Relaxed surfaces of FeNi5Ge2 (I41/amd)

Miller indices refer to the conventional cell with roughly a = 5.2 Å, c = 13.6 Å. A slab's termination, or an adsorbate's site, needn't be the most stable one. Unless it was free, the lattice is the bulk crystal's, which may come from another functional.

A (102) slab (10 Fe, 20 Ge and 50 Ni atoms, net moment 47.4 μB), relaxed in r2SCAN:
80
Lattice="5.1329 0 0 0 17.1448 0 0 0 22.3857" pbc="T T F"
Ge 0 1.743 6.906
Ge 0 10.272 6.934
Ni 2.566 1.715 7.001
Ge 0 5.98 6.976
Fe 2.566 6.035 7.026
Fe 2.566 10.272 7.028
Ge 0 14.589 6.986
Ni 1.288 12.407 7.142
Ni 3.845 12.407 7.142
Ni 2.566 14.538 7.097
Ni 1.297 16.705 7.116
Ni 3.836 16.705 7.116
Ni 1.295 3.87 7.158
Ni 3.838 3.87 7.158
Ni 1.272 8.145 7.232
Ni 3.861 8.145 7.232
Fe 0 0.021 9.062
Ge 2.566 0.01 9.104
Ni 1.291 2.121 9.068
Ni 3.842 2.121 9.068
Ge 2.566 4.301 9.142
Ni 1.285 6.397 9.117
Ni 3.848 6.397 9.117
Ni 1.263 10.681 9.083
Ni 3.87 10.681 9.083
Fe 0 12.884 9.128
Ge 2.566 12.862 9.148
Ni 0 4.253 9.204
Ge 2.566 8.579 9.205
Ni 1.277 15.024 9.159
Ni 3.856 15.024 9.159
Ni 0 8.534 9.294
Ni 1.289 0.569 11.108
Ni 3.844 0.569 11.108
Ge 0 2.722 11.138
Ni 2.566 11.344 11.136
Fe 2.566 2.742 11.17
Ni 1.296 4.893 11.193
Ni 3.837 4.893 11.193
Fe 2.566 7.043 11.216
Ge 0 7.063 11.248
Ge 0 11.331 11.184
Ni 1.268 13.465 11.193
Ni 3.865 13.465 11.193
Ge 0 15.598 11.201
Ni 2.566 15.586 11.25
Ni 1.289 9.217 11.278
Ni 3.844 9.217 11.278
Ni 0 1.251 13.092
Ge 2.566 1.206 13.181
Ni 0 5.532 13.182
Ge 2.566 5.484 13.243
Ni 1.277 11.906 13.226
Ni 3.856 11.906 13.226
Ge 2.566 14.068 13.237
Ni 1.285 3.388 13.268
Ni 3.848 3.388 13.268
Ni 1.291 7.664 13.317
Ni 3.842 7.664 13.317
Fe 0 9.764 13.324
Ge 2.566 9.775 13.282
Fe 0 14.046 13.258
Ni 1.263 16.249 13.302
Ni 3.87 16.249 13.302
Ni 1.272 1.641 15.154
Ni 3.861 1.641 15.154
Ni 1.295 5.916 15.227
Ni 3.838 5.916 15.227
Ni 1.288 14.523 15.244
Ni 3.845 14.523 15.244
Ni 1.297 10.225 15.27
Ni 3.836 10.225 15.27
Ni 2.566 12.392 15.288
Fe 2.566 3.75 15.359
Ge 0 3.805 15.41
Ni 2.566 8.07 15.384
Ge 0 12.341 15.4
Fe 2.566 16.658 15.358
Ge 0 8.042 15.479
Ge 0 16.658 15.451

A (103) slab (12 Fe, 24 Ge and 60 Ni atoms, net moment 55.2 μB), relaxed in r2SCAN with the first 36 atoms held:
96
Lattice="5.1329 0 0 0 20.632 0 0 0 24.3886" pbc="T T F"
Ni 1.282 5.123 10.486
Ni 3.851 5.123 10.486
Ni 1.284 15.439 10.486
Ni 3.849 15.439 10.486
Ge 0 7.21 10.899
Ni 2.566 7.223 10.913
Ni 0 17.539 10.913
Ge 2.566 17.526 10.899
Ni 1.283 9.324 11.34
Ni 3.85 9.324 11.34
Ni 1.283 19.64 11.34
Ni 3.85 19.64 11.34
Fe 0 1.108 11.767
Ge 2.566 1.095 11.753
Ge 0 11.411 11.753
Fe 2.566 11.424 11.767
Ni 1.282 3.208 12.194
Ni 3.851 3.208 12.194
Ni 1.284 13.524 12.194
Ni 3.849 13.524 12.194
Fe 0 5.308 12.621
Ge 2.566 5.321 12.636
Ge 0 15.637 12.636
Fe 2.566 15.624 12.621
Ni 1.283 7.407 13.049
Ni 3.85 7.407 13.049
Ni 1.283 17.723 13.049
Ni 3.85 17.723 13.049
Ni 0 9.508 13.475
Ge 2.566 9.521 13.49
Ge 0 19.837 13.49
Ni 2.566 19.824 13.475
Ni 1.282 1.292 13.902
Ni 3.851 1.292 13.902
Ni 1.284 11.608 13.902
Ni 3.849 11.608 13.902
Ni 1.281 9.387 7.33
Ni 3.852 9.387 7.33
Ge 0 11.438 7.407
Ge 2.566 1.131 7.539
Ni 2.566 11.439 7.504
Ni 0 0.985 7.628
Ni 1.256 3.072 8.073
Ni 3.877 3.072 8.073
Ni 1.283 13.421 8.072
Ni 3.85 13.421 8.072
Ge 2.566 5.109 8.262
Fe 0 5.152 8.305
Ge 0 15.484 8.253
Fe 2.566 15.491 8.319
Ni 1.272 7.134 8.753
Ni 3.861 7.134 8.753
Ni 1.294 17.471 8.856
Ni 3.839 17.471 8.856
Fe 2.566 19.589 8.988
Ge 0 19.517 9.124
Fe 0 9.186 9.225
Ge 2.566 9.172 9.289
Ni 1.298 11.26 9.606
Ni 3.835 11.26 9.606
Ni 1.272 0.938 9.663
Ni 3.861 0.938 9.663
Ni 2.566 3.012 10.122
Ge 0 3.083 10.097
Ni 0 13.32 10.135
Ge 2.566 13.386 10.088
Ge 0 3.346 14.301
Ni 2.566 3.412 14.253
Ge 2.566 13.649 14.292
Ni 0 13.719 14.267
Ni 1.294 15.794 14.726
Ni 3.839 15.794 14.726
Ni 1.269 5.472 14.782
Ni 3.864 5.472 14.782
Ge 0 7.56 15.099
Fe 2.566 7.546 15.164
Ge 2.566 17.847 15.264
Fe 0 17.775 15.401
Ni 1.273 19.893 15.532
Ni 3.86 19.893 15.532
Ni 1.294 9.597 15.636
Ni 3.839 9.597 15.636
Fe 0 1.241 16.07
Ge 2.566 1.247 16.136
Ge 0 11.623 16.127
Fe 2.566 11.58 16.084
Ni 1.284 3.311 16.316
Ni 3.849 3.311 16.316
Ni 1.311 13.659 16.316
Ni 3.822 13.659 16.316
Ge 0 15.6 16.85
Ni 2.566 15.746 16.761
Ni 0 5.292 16.885
Ge 2.566 5.293 16.981
Ni 1.285 7.345 17.059
Ni 3.847 7.345 17.059

A (101) slab (12 Fe, 24 Ge and 60 Ni atoms, net moment 54.9 μB), relaxed in r2SCAN:
96
Lattice="5.1329 0 0 0 14.6595 0 0 0 28.564" pbc="T T F"
Ni 1.291 11.574 7.251
Ni 3.842 11.574 7.251
Ge 0 9.57 7.517
Ge 2.566 2.358 7.692
Ni 0 2.388 7.781
Ni 2.566 9.595 7.824
Ni 1.246 0.379 8.289
Ni 3.886 0.379 8.289
Ni 1.274 7.614 8.328
Ni 3.859 7.614 8.328
Ge 2.566 13.064 8.618
Fe 0 12.942 8.711
Ge 0 5.581 8.763
Fe 2.566 5.623 8.791
Ni 1.297 3.595 9.436
Ni 3.835 3.595 9.436
Ni 1.276 10.873 9.532
Ni 3.857 10.873 9.532
Ge 0 1.469 10.082
Fe 2.566 1.456 10.086
Fe 0 8.804 10.065
Ge 2.566 8.751 10.125
Ni 1.299 13.958 10.586
Ni 3.833 13.958 10.586
Ni 1.278 6.69 10.678
Ni 3.854 6.69 10.678
Ge 2.566 4.641 11.268
Ni 0 4.657 11.266
Ge 0 11.991 11.278
Ni 2.566 11.974 11.312
Ni 1.287 2.612 11.875
Ni 3.846 2.612 11.875
Ni 1.275 9.928 11.902
Ni 3.858 9.928 11.902
Ni 0 0.521 12.368
Ge 2.566 0.537 12.428
Ge 0 7.886 12.494
Ni 2.566 7.859 12.496
Ni 1.281 5.794 13.085
Ni 3.852 5.794 13.085
Ni 1.282 13.151 13.079
Ni 3.85 13.151 13.079
Ge 0 3.748 13.687
Fe 2.566 3.73 13.684
Fe 0 11.077 13.693
Ge 2.566 11.091 13.7
Ni 1.282 1.65 14.25
Ni 3.851 1.65 14.25
Ni 1.284 9.036 14.314
Ni 3.849 9.036 14.314
Ge 2.566 6.938 14.877
Fe 0 6.956 14.88
Ge 0 14.254 14.864
Fe 2.566 14.269 14.871
Ni 1.286 4.892 15.479
Ni 3.847 4.892 15.479
Ni 1.284 12.195 15.485
Ni 3.849 12.195 15.485
Ni 0 2.827 16.068
Ge 2.566 2.8 16.07
Ge 0 10.149 16.136
Ni 2.566 10.165 16.196
Ni 1.292 0.758 16.662
Ni 3.841 0.758 16.662
Ni 1.279 8.075 16.689
Ni 3.854 8.075 16.689
Ge 0 6.045 17.296
Ni 2.566 6.029 17.298
Ni 0 13.372 17.252
Ge 2.566 13.354 17.286
Ni 1.288 3.996 17.886
Ni 3.845 3.996 17.886
Ni 1.267 11.388 17.978
Ni 3.866 11.388 17.978
Ge 0 1.935 18.439
Fe 2.566 1.882 18.499
Fe 0 9.23 18.478
Ge 2.566 9.217 18.482
Ni 1.29 14.473 19.032
Ni 3.842 14.473 19.032
Ni 1.269 7.091 19.128
Ni 3.864 7.091 19.128
Fe 0 5.063 19.773
Ge 2.566 5.105 19.801
Ge 0 12.282 19.946
Fe 2.566 12.404 19.853
Ni 1.293 3.072 20.236
Ni 3.84 3.072 20.236
Ni 1.32 10.307 20.275
Ni 3.813 10.307 20.275
Ni 0 1.091 20.74
Ni 2.566 8.298 20.783
Ge 0 8.328 20.872
Ge 2.566 1.116 21.047
Ni 1.275 13.772 21.313
Ni 3.858 13.772 21.313

A (105) slab (10 Fe, 20 Ge and 50 Ni atoms, net moment 43.9 μB), relaxed in r2SCAN with the first 32 atoms held:
80
Lattice="5.1329 0 0 -2.5665 14.5536 0 0 0 25.9622" pbc="T T F"
Ni 1.282 0.011 10.702
Ni 3.851 0.011 10.702
Ni 0 10.36 11.005
Ge 2.566 10.37 11.022
Ni 1.283 6.157 11.307
Ni 3.85 6.157 11.307
Fe 0 1.952 11.61
Ge 2.566 1.961 11.628
Ni -1.284 12.302 11.913
Ni 1.284 12.302 11.913
Ge 0 8.088 12.198
Fe 2.566 8.097 12.216
Ni 1.283 3.892 12.519
Ni 3.85 3.892 12.519
Ni 0 14.243 12.821
Ge 2.566 14.233 12.804
Ni -1.284 10.039 13.124
Ni 1.284 10.039 13.124
Ni 0 5.835 13.426
Ge 2.566 5.844 13.444
Ni 1.283 1.631 13.729
Ni 3.85 1.631 13.729
Ge 0 11.989 14.049
Fe 2.566 11.98 14.032
Ni -1.284 7.776 14.334
Ni 1.284 7.776 14.334
Ge 0 3.562 14.62
Fe 2.566 3.572 14.637
Ni -1.283 13.92 14.94
Ni 1.283 13.92 14.94
Ni 0 9.717 15.243
Ge 2.566 9.708 15.225
Ge 2.566 2.826 7.4
Ni 1.268 6.98 7.355
Ni 3.865 6.98 7.355
Fe 0 2.65 7.472
Ge 0 8.966 7.889
Ni -1.257 13.06 7.935
Ni 1.257 13.06 7.935
Ni 2.566 8.901 7.998
Ni 2.566 0.576 8.341
Ni 1.249 4.609 8.302
Ni 3.884 4.609 8.302
Ge 0 0.396 8.515
Ni -1.307 10.733 8.904
Ni 1.307 10.733 8.904
Fe 0 6.523 9.228
Ge 2.566 6.474 9.263
Ni 1.277 2.289 9.521
Ni 3.856 2.289 9.521
Fe 2.566 12.634 9.81
Ge 0 12.618 9.862
Ni -1.292 8.436 10.08
Ni 1.292 8.436 10.08
Ge 0 4.219 10.403
Ni 2.566 4.208 10.385
Ni 1.275 5.479 15.639
Ni 3.858 5.479 15.639
Ge 2.566 1.247 15.822
Ni 0 1.324 15.805
Ni -1.289 11.653 16.121
Ni 1.289 11.653 16.121
Fe 2.566 7.42 16.427
Ge 0 7.501 16.389
Ni 1.29 3.211 16.729
Ni 3.843 3.211 16.729
Ge 2.566 13.556 17.102
Fe 0 13.422 17.233
Ni -1.339 9.353 17.336
Ni 1.339 9.353 17.336
Ni 1.306 0.892 17.822
Ni 3.827 0.892 17.822
Ge 2.566 5.098 17.797
Ni 0 4.899 17.947
Ni 2.566 11.347 18.146
Ge 0 11.095 18.217
Ni 1.251 6.997 18.294
Ni 3.882 6.997 18.294
Fe 2.566 2.806 18.766
Ge 0 2.633 18.858
